Relaxed structures from a DFT study of C (Fd-3m); in tension along [211]

They can include metastable forms, forms that only their symmetry keeps from distorting, and reference structures, such as a clean host or a free molecule. Many lattices were held, and may come from another functional.

The crystal (C), relaxed in r2SCAN with its tensile strain held at 1% and its other strains free:
{"group": "C2/m", "cell": {"a": 4.363, "b": 2.515, "c": 2.523, "beta": 124.79}, "sites": [["C", "4i", 0.125, 0.5, 0.8749]]}

The crystal (C), relaxed in r2SCAN with its tensile strain held at 2.5% and its other strains free:
{"group": "C2/m", "cell": {"a": 4.369, "b": 2.512, "c": 2.534, "beta": 124.08}, "sites": [["C", "4i", 0.125, 0.5, 0.875]]}

The crystal (C), relaxed in r2SCAN with its tensile strain held at 5% and its other strains free:
{"group": "C2/m", "cell": {"a": 4.377, "b": 2.51, "c": 2.553, "beta": 122.91}, "sites": [["C", "4i", 0.1254, 0.5, 0.8757]]}

The crystal (C), relaxed in r2SCAN with its tensile strain held at 7.5% and its other strains free:
{"group": "C2/m", "cell": {"a": 4.384, "b": 2.507, "c": 2.575, "beta": 121.79}, "sites": [["C", "4i", 0.126, 0.5, 0.8772]]}

The crystal (C), relaxed in r2SCAN with its tensile strain held at 10% and its other strains free:
{"group": "C2/m", "cell": {"a": 4.388, "b": 2.505, "c": 2.6, "beta": 120.72}, "sites": [["C", "4i", 0.1271, 0.5, 0.88]]}

The crystal (C), relaxed in r2SCAN with its tensile strain held at 15% and its other strains free:
{"group": "C2/m", "cell": {"a": 4.377, "b": 2.497, "c": 2.672, "beta": 118.89}, "sites": [["C", "4i", 0.1321, 0.5, 0.8933]]}

The crystal (C), relaxed in r2SCAN with its tensile strain held at 12.5% and its other strains free:
{"group": "C2/m", "cell": {"a": 4.387, "b": 2.503, "c": 2.631, "beta": 119.74}, "sites": [["C", "4i", 0.1289, 0.5, 0.8846]]}

The crystal (C), relaxed in PBEsol with its tensile strain held at 1% and its other strains free:
{"group": "C2/m", "cell": {"a": 4.358, "b": 2.511, "c": 2.52, "beta": 124.78}, "sites": [["C", "4i", 0.125, 0.5, 0.8748]]}

The crystal (C), relaxed in PBEsol with its tensile strain held at 2.5% and its other strains free:
{"group": "C2/m", "cell": {"a": 4.364, "b": 2.509, "c": 2.53, "beta": 124.06}, "sites": [["C", "4i", 0.125, 0.5, 0.8747]]}

The crystal (C), relaxed in PBEsol with its tensile strain held at 5% and its other strains free:
{"group": "C2/m", "cell": {"a": 4.373, "b": 2.505, "c": 2.548, "beta": 122.88}, "sites": [["C", "4i", 0.1252, 0.5, 0.8751]]}

The crystal (C), relaxed in PBEsol with its tensile strain held at 7.5% and its other strains free:
{"group": "C2/m", "cell": {"a": 4.38, "b": 2.502, "c": 2.568, "beta": 121.74}, "sites": [["C", "4i", 0.1258, 0.5, 0.8763]]}

The crystal (C), relaxed in PBEsol with its tensile strain held at 10% and its other strains free:
{"group": "C2/m", "cell": {"a": 4.385, "b": 2.5, "c": 2.592, "beta": 120.65}, "sites": [["C", "4i", 0.1268, 0.5, 0.8786]]}

The crystal (C), relaxed in PBEsol with its tensile strain held at 12.5% and its other strains free:
{"group": "C2/m", "cell": {"a": 4.387, "b": 2.498, "c": 2.62, "beta": 119.61}, "sites": [["C", "4i", 0.1282, 0.5, 0.8823]]}

The crystal (C), relaxed in PBEsol with its tensile strain held at 15.62% and its other strains free:
{"group": "C2/m", "cell": {"a": 4.378, "b": 2.493, "c": 2.668, "beta": 118.52}, "sites": [["C", "4i", 0.1319, 0.5, 0.892]]}

The crystal (C), relaxed in PBEsol with its tensile strain held at 13.97% and its other strains free:
{"group": "C2/m", "cell": {"a": 4.384, "b": 2.496, "c": 2.641, "beta": 119.08}, "sites": [["C", "4i", 0.1298, 0.5, 0.8863]]}

The crystal (C), relaxed in PBEsol with its tensile strain held at 14.51% and its other strains free:
{"group": "C2/m", "cell": {"a": 4.383, "b": 2.495, "c": 2.649, "beta": 118.88}, "sites": [["C", "4i", 0.1304, 0.5, 0.8879]]}

The crystal (C), relaxed in PBEsol with its tensile strain held at 15% and its other strains free:
{"group": "C2/m", "cell": {"a": 4.381, "b": 2.495, "c": 2.658, "beta": 118.72}, "sites": [["C", "4i", 0.131, 0.5, 0.8896]]}

The crystal (C), relaxed in RPBE with its tensile strain held at 1% and its other strains free:
{"group": "C2/m", "cell": {"a": 4.399, "b": 2.535, "c": 2.544, "beta": 124.79}, "sites": [["C", "4i", 0.125, 0.5, 0.8749]]}

The crystal (C), relaxed in RPBE with its tensile strain held at 2.5% and its other strains free:
{"group": "C2/m", "cell": {"a": 4.405, "b": 2.533, "c": 2.555, "beta": 124.07}, "sites": [["C", "4i", 0.125, 0.5, 0.8749]]}

The crystal (C), relaxed in RPBE with its tensile strain held at 5% and its other strains free:
{"group": "C2/m", "cell": {"a": 4.414, "b": 2.53, "c": 2.574, "beta": 122.91}, "sites": [["C", "4i", 0.1254, 0.5, 0.8756]]}

The crystal (C), relaxed in RPBE with its tensile strain held at 7.5% and its other strains free:
{"group": "C2/m", "cell": {"a": 4.42, "b": 2.528, "c": 2.596, "beta": 121.79}, "sites": [["C", "4i", 0.126, 0.5, 0.8772]]}

The crystal (C), relaxed in RPBE with its tensile strain held at 10% and its other strains free:
{"group": "C2/m", "cell": {"a": 4.424, "b": 2.526, "c": 2.622, "beta": 120.72}, "sites": [["C", "4i", 0.1271, 0.5, 0.88]]}

The crystal (C), relaxed in RPBE with its tensile strain held at 15% and its other strains free:
{"group": "C2/m", "cell": {"a": 4.412, "b": 2.517, "c": 2.697, "beta": 118.92}, "sites": [["C", "4i", 0.1325, 0.5, 0.8944]]}

The crystal (C), relaxed in RPBE with its tensile strain held at 14.37% and its other strains free:
{"group": "C2/m", "cell": {"a": 4.419, "b": 2.52, "c": 2.682, "beta": 119.07}, "sites": [["C", "4i", 0.131, 0.5, 0.8903]]}

The crystal (C), relaxed in RPBE with its tensile strain held at 13.75% and its other strains free:
{"group": "C2/m", "cell": {"a": 4.42, "b": 2.521, "c": 2.672, "beta": 119.29}, "sites": [["C", "4i", 0.1303, 0.5, 0.8884]]}

The crystal (C), relaxed in RPBE with its tensile strain held at 12.5% and its other strains free:
{"group": "C2/m", "cell": {"a": 4.424, "b": 2.523, "c": 2.653, "beta": 119.74}, "sites": [["C", "4i", 0.129, 0.5, 0.8848]]}
